Relaxed surfaces of DyCuAs2 (P4/nmm)

Miller indices refer to the conventional cell with roughly a = 3.9 Å, c = 9.8 Å. A slab's termination, or an adsorbate's site, needn't be the most stable one. Unless it was free, the lattice is the bulk crystal's, which may come from another functional.

A (102) slab (12 As, 6 Cu and 6 Dy atoms), relaxed in RPBE:
24
Lattice="3.9413 0 0 0 12.7232 0 0 0 23.0744" pbc="T T F"
As 0.985 4.291 7.634
Cu 0.985 10.792 7.978
Dy 0.985 1.409 8.067
As 0.985 8.404 8.12
As 2.956 12.126 8.421
As 2.956 3.482 9.098
Dy 2.956 6.445 9.177
Cu 2.956 9.541 9.201
Cu 0.985 8.445 10.704
Dy 0.985 11.655 10.819
As 0.985 2.02 10.903
As 0.985 5.959 11.299
As 2.956 9.72 11.775
As 2.956 0.936 12.171
Dy 2.956 4.024 12.255
Cu 2.956 7.234 12.37
Cu 0.985 6.138 13.874
Dy 0.985 9.234 13.898
As 0.985 12.197 13.976
As 0.985 3.553 14.654
Dy 2.956 1.547 15.007
As 2.956 7.275 14.954
Cu 2.956 4.887 15.097
As 2.956 11.388 15.441

A (102) slab with H added as an adsorbate (24 As, 12 Cu, 12 Dy and 1 H atoms), relaxed in RPBE with the first 26 atoms held:
49
Lattice="7.8826 0 0 0 12.7232 0 0 0 23.0744" pbc="T T F"
As 0.985 4.291 6.384
As 4.927 4.291 6.384
Cu 0.985 10.792 6.728
Cu 4.927 10.792 6.728
Dy 0.985 1.409 6.817
Dy 4.927 1.409 6.817
As 0.985 8.404 6.87
As 4.927 8.404 6.87
As 2.956 12.126 7.171
As 6.897 12.126 7.171
As 2.956 3.482 7.848
As 6.897 3.482 7.848
Dy 2.956 6.445 7.927
Dy 6.897 6.445 7.927
Cu 2.956 9.541 7.951
Cu 6.897 9.541 7.951
Cu 0.985 8.445 9.454
Cu 4.927 8.445 9.454
Dy 0.985 11.655 9.569
Dy 4.927 11.655 9.569
As 0.985 2.02 9.653
As 4.927 2.02 9.653
As 0.985 5.959 10.049
As 4.927 5.959 10.049
As 2.956 9.72 10.525
As 6.897 9.72 10.525
As 2.95 0.962 10.964
As 6.903 0.962 10.964
Dy 2.967 4.024 11.021
Dy 6.887 4.024 11.021
Cu 2.959 7.226 11.115
Cu 6.894 7.226 11.115
Cu 4.927 6.135 12.636
Cu 0.985 6.151 12.635
Dy 0.985 9.209 12.63
Dy 4.926 9.243 12.638
As 0.985 12.166 12.67
As 4.926 12.209 12.754
As 0.985 3.647 13.223
As 4.926 3.495 13.438
As 2.963 7.268 13.704
As 6.89 7.268 13.704
Dy 2.774 1.554 13.929
Dy 7.079 1.554 13.929
Cu 2.987 4.877 13.856
Cu 6.866 4.877 13.856
As 2.937 11.342 14.151
As 6.915 11.342 14.151
H 0.985 1.347 15.172

A (102) slab with H added as an adsorbate (24 As, 12 Cu, 12 Dy and 1 H atoms), relaxed in RPBE with the first 26 atoms held:
49
Lattice="7.8826 0 0 0 12.7232 0 0 0 23.0744" pbc="T T F"
As 0.985 4.291 6.384
As 4.927 4.291 6.384
Cu 0.985 10.792 6.728
Cu 4.927 10.792 6.728
Dy 0.985 1.409 6.817
Dy 4.927 1.409 6.817
As 0.985 8.404 6.87
As 4.927 8.404 6.87
As 2.956 12.126 7.171
As 6.897 12.126 7.171
As 2.956 3.482 7.848
As 6.897 3.482 7.848
Dy 2.956 6.445 7.927
Dy 6.897 6.445 7.927
Cu 2.956 9.541 7.951
Cu 6.897 9.541 7.951
Cu 0.985 8.445 9.454
Cu 4.927 8.445 9.454
Dy 0.985 11.655 9.569
Dy 4.927 11.655 9.569
As 0.985 2.02 9.653
As 4.927 2.02 9.653
As 0.985 5.959 10.049
As 4.927 5.959 10.049
As 2.956 9.72 10.525
As 6.897 9.72 10.525
As 2.922 0.951 10.903
As 6.799 0.863 10.985
Dy 2.948 4.012 11.004
Dy 6.899 4.007 10.995
Cu 2.958 7.228 11.117
Cu 6.886 7.227 11.117
Cu 0.98 6.109 12.626
Cu 4.922 6.124 12.622
Dy 0.98 9.201 12.648
As 4.977 12.291 12.61
Dy 4.926 9.238 12.652
As 0.921 12.14 12.797
As 0.989 3.514 13.401
As 4.907 3.524 13.409
As 2.959 7.244 13.699
As 6.889 7.249 13.702
Dy 2.954 1.471 13.763
Dy 6.875 1.557 13.777
Cu 2.949 4.858 13.85
Cu 6.889 4.855 13.837
As 6.741 11.392 14.157
As 2.593 11.231 14.508
H 1.452 10.918 15.528

A (102) slab with CH3 added as an adsorbate (24 As, 1 C, 12 Cu, 12 Dy and 3 H atoms), relaxed in RPBE with the first 26 atoms held:
52
Lattice="7.8826 0 0 0 12.7232 0 0 0 23.0744" pbc="T T F"
As 0.985 4.291 6.384
As 4.927 4.291 6.384
Cu 0.985 10.792 6.728
Cu 4.927 10.792 6.728
Dy 0.985 1.409 6.817
Dy 4.927 1.409 6.817
As 0.985 8.404 6.87
As 4.927 8.404 6.87
As 2.956 12.126 7.171
As 6.897 12.126 7.171
As 2.956 3.482 7.848
As 6.897 3.482 7.848
Dy 2.956 6.445 7.927
Dy 6.897 6.445 7.927
Cu 2.956 9.541 7.951
Cu 6.897 9.541 7.951
Cu 0.985 8.445 9.454
Cu 4.927 8.445 9.454
Dy 0.985 11.655 9.569
Dy 4.927 11.655 9.569
As 0.985 2.02 9.653
As 4.927 2.02 9.653
As 0.985 5.959 10.049
As 4.927 5.959 10.049
As 2.956 9.72 10.525
As 6.897 9.72 10.525
As 2.947 0.963 10.967
As 6.905 0.963 10.967
Dy 2.968 4.021 11.021
Dy 6.886 4.021 11.021
Cu 2.961 7.226 11.114
Cu 6.892 7.226 11.114
Cu 4.927 6.124 12.64
Cu 0.985 6.151 12.634
Dy 0.985 9.207 12.625
Dy 4.927 9.246 12.637
As 0.985 12.167 12.687
As 4.926 12.226 12.742
As 0.986 3.644 13.206
As 4.927 3.483 13.456
As 2.963 7.265 13.701
As 6.89 7.265 13.701
Cu 2.989 4.874 13.858
Cu 6.867 4.874 13.858
Dy 2.754 1.559 13.967
Dy 7.101 1.559 13.968
As 2.961 11.334 14.144
As 6.89 11.333 14.144
C 0.983 1.459 15.885
H 0.14 2.038 16.332
H 1.841 2.012 16.336
H 0.97 0.474 16.379

A (102) slab with CH3 added as an adsorbate (24 As, 1 C, 12 Cu, 12 Dy and 3 H atoms), relaxed in RPBE with the first 26 atoms held:
52
Lattice="7.8826 0 0 0 12.7232 0 0 0 23.0744" pbc="T T F"
As 0.985 4.291 6.384
As 4.927 4.291 6.384
Cu 0.985 10.792 6.728
Cu 4.927 10.792 6.728
Dy 0.985 1.409 6.817
Dy 4.927 1.409 6.817
As 0.985 8.404 6.87
As 4.927 8.404 6.87
As 2.956 12.126 7.171
As 6.897 12.126 7.171
As 2.956 3.482 7.848
As 6.897 3.482 7.848
Dy 2.956 6.445 7.927
Dy 6.897 6.445 7.927
Cu 2.956 9.541 7.951
Cu 6.897 9.541 7.951
Cu 0.985 8.445 9.454
Cu 4.927 8.445 9.454
Dy 0.985 11.655 9.569
Dy 4.927 11.655 9.569
As 0.985 2.02 9.653
As 4.927 2.02 9.653
As 0.985 5.959 10.049
As 4.927 5.959 10.049
As 2.956 9.72 10.525
As 6.897 9.72 10.525
As 2.926 0.951 10.898
As 6.801 0.843 10.994
Dy 2.948 4.008 11.004
Dy 6.901 3.997 10.997
Cu 2.958 7.225 11.116
Cu 6.885 7.228 11.116
Cu 0.979 6.106 12.625
Cu 4.923 6.124 12.626
Dy 0.989 9.19 12.631
As 4.973 12.306 12.577
Dy 4.906 9.254 12.674
As 0.919 12.098 12.886
As 0.991 3.506 13.406
As 4.91 3.527 13.413
As 2.955 7.234 13.699
As 6.89 7.249 13.7
Dy 2.962 1.451 13.762
Dy 6.875 1.553 13.776
Cu 6.894 4.853 13.836
Cu 2.946 4.848 13.85
As 6.679 11.392 14.182
As 2.715 11.201 14.52
H 1.086 9.689 16.006
C 1.688 10.59 16.182
H 1.058 11.392 16.582
H 2.476 10.345 16.909
